Relaxed surfaces of CoPdPt2 (P4/mmm)

Miller indices refer to the conventional cell with roughly a = 2.7 Å, c = 7.7 Å. A slab's termination, or an adsorbate's site, needn't be the most stable one. Unless it was free, the lattice is the bulk crystal's, which may come from another functional.

A (102) slab (5 Co, 5 Pd and 10 Pt atoms, net moment 15.7 μB), relaxed in r2SCAN:
20
Lattice="2.7165 0 0 0 9.4268 0 0 0 23.3218" pbc="T T F"
Pt 1.358 0.621 7.188
Pd 0 3.125 7.188
Pt 1.358 5.603 7.277
Co 0 7.803 7.306
Pd 0 1.561 9.429
Co 0 6.213 9.445
Pt 1.358 8.487 9.385
Pt 1.358 4.003 9.521
Pt 1.358 6.976 11.584
Pd 0 0.017 11.661
Pt 1.358 2.484 11.738
Co 0 4.73 11.661
Pt 1.358 5.457 13.801
Pt 1.358 0.973 13.937
Co 0 3.247 13.877
Pd 0 7.899 13.893
Co 0 1.657 16.016
Pt 1.358 3.857 16.045
Pd 0 6.336 16.134
Pt 1.358 8.839 16.134

A (001) slab (2 Co, 2 Pd and 4 Pt atoms, net moment 6.1 μB), relaxed in r2SCAN with the first 4 atoms held:
8
Lattice="2.7165 0 0 0 2.7165 0 0 0 27.6209" pbc="T T F"
Co 0 0 10.992
Pt 1.358 1.358 12.777
Pd 0 0 14.844
Pt 1.358 1.358 16.91
Pd 0 0 7.179
Pt 1.358 1.358 9.214
Co 0 0 18.733
Pt 1.358 1.358 20.473

A (203) slab (18 Co, 18 Pd and 36 Pt atoms, net moment 56.8 μB), relaxed in r2SCAN:
72
Lattice="2.7165 0 0 0 34.8598 0 0 0 25.0857" pbc="T T F"
Co 0 34.615 7.422
Pt 1.358 32.498 7.477
Pt 1.358 15.05 7.572
Pd 0 12.654 7.716
Pd 0 30.09 7.705
Pt 1.358 10.262 8.015
Pt 1.358 27.637 8.015
Co 0 8.049 8.451
Co 0 25.438 8.476
Pt 1.358 5.874 8.682
Pt 1.358 23.251 8.71
Pd 0 3.443 8.857
Pd 0 20.817 8.921
Pt 1.358 1.022 9.112
Pt 1.358 18.401 9.243
Co 0 16.169 9.468
Co 0 33.529 9.537
Pt 1.358 31.326 9.928
Pt 1.358 13.955 9.968
Pd 0 28.886 10.125
Pd 0 11.478 10.152
Pt 1.358 9.001 10.397
Pt 1.358 26.417 10.414
Co 0 6.757 10.751
Co 0 24.178 10.752
Pt 1.358 4.537 11.088
Pt 1.358 21.979 11.131
Pd 0 2.118 11.294
Pd 0 19.548 11.38
Pt 1.358 17.068 11.573
Pt 1.358 34.517 11.551
Co 0 14.87 12.024
Co 0 32.303 11.951
Pt 1.358 12.669 12.307
Pt 1.358 30.097 12.304
Pd 0 10.215 12.543
Pd 0 27.645 12.543
Pt 1.358 7.76 12.778
Pt 1.358 25.192 12.781
Co 0 5.56 13.062
Co 0 22.987 13.134
Pt 1.358 3.362 13.513
Pt 1.358 20.772 13.535
Pd 0 0.881 13.706
Pd 0 18.311 13.791
Pt 1.358 15.893 13.998
Pt 1.358 33.31 13.954
Co 0 13.672 14.334
Co 0 31.111 14.334
Pt 1.358 11.429 14.688
Pt 1.358 28.872 14.672
Pd 0 8.951 14.933
Pd 0 26.403 14.96
Pt 1.358 6.474 15.118
Pt 1.358 23.964 15.157
Co 0 21.76 15.549
Co 0 4.26 15.618
Pt 1.358 2.028 15.843
Pt 1.358 19.408 15.974
Pd 0 16.987 16.229
Pd 0 34.472 16.165
Pt 1.358 14.556 16.404
Pt 1.358 32.038 16.376
Co 0 12.381 16.634
Co 0 29.851 16.61
Pt 1.358 10.167 17.071
Pt 1.358 27.652 17.07
Pd 0 7.775 17.37
Pd 0 25.199 17.381
Pt 1.358 5.38 17.514
Pt 1.358 22.791 17.609
Co 0 20.674 17.663

A (101) slab (8 Co, 8 Pd and 16 Pt atoms, net moment 25.1 μB), relaxed in r2SCAN:
32
Lattice="2.7165 0 0 0 16.3373 0 0 0 24.5274" pbc="T T F"
Co 0 16.146 7.472
Pt 1.358 14.061 7.837
Pt 1.358 5.959 7.935
Pd 0 3.605 8.372
Pd 0 11.728 8.374
Pt 1.358 1.296 8.966
Pt 1.358 9.392 9.043
Co 0 7.252 9.689
Co 0 15.375 9.729
Pt 1.358 5.11 10.435
Pt 1.358 13.241 10.421
Pd 0 2.708 10.974
Pd 0 10.882 10.973
Pt 1.358 0.324 11.573
Pt 1.358 8.494 11.575
Co 0 14.529 12.236
Co 0 6.364 12.291
Pt 1.358 4.232 12.954
Pt 1.358 12.399 12.952
Pd 0 1.847 13.554
Pd 0 10.011 13.554
Pt 1.358 7.652 14.107
Pt 1.358 15.782 14.092
Co 0 5.517 14.798
Co 0 13.64 14.838
Pt 1.358 11.501 15.484
Pt 1.358 3.259 15.561
Pd 0 0.95 16.156
Pd 0 9.165 16.153
Pt 1.358 14.934 16.593
Pt 1.358 6.831 16.69
Co 0 4.746 17.055

A (001) slab (8 Co, 8 Pd and 16 Pt atoms, net moment 24.9 μB), relaxed in r2SCAN:
32
Lattice="2.7165 0 0 0 10.8658 0 0 0 29.6874" pbc="T T F"
Pd 0 8.172 7.305
Pd 0 10.844 7.305
Pt 1.358 1.442 9.143
Pt 1.358 6.708 9.143
Pt 1.358 4.075 9.276
Pt 1.358 9.508 9.314
Co 0 0.101 10.977
Co 0 2.677 10.996
Co 0 5.472 10.996
Co 0 8.049 10.977
Pt 1.358 9.508 12.716
Pt 1.358 1.366 12.803
Pt 1.358 4.075 12.773
Pt 1.358 6.784 12.803
Pd 0 8.16 14.831
Pd 0 10.855 14.831
Pd 0 2.727 14.857
Pd 0 5.422 14.857
Pt 1.358 1.351 16.884
Pt 1.358 6.799 16.884
Pt 1.358 9.508 16.914
Pt 1.358 4.075 16.971
Co 0 0.039 18.692
Co 0 2.616 18.71
Co 0 5.534 18.71
Co 0 8.11 18.692
Pt 1.358 4.075 20.374
Pt 1.358 9.508 20.411
Pt 1.358 1.275 20.545
Pt 1.358 6.875 20.545
Pd 0 2.739 22.383
Pd 0 5.411 22.383
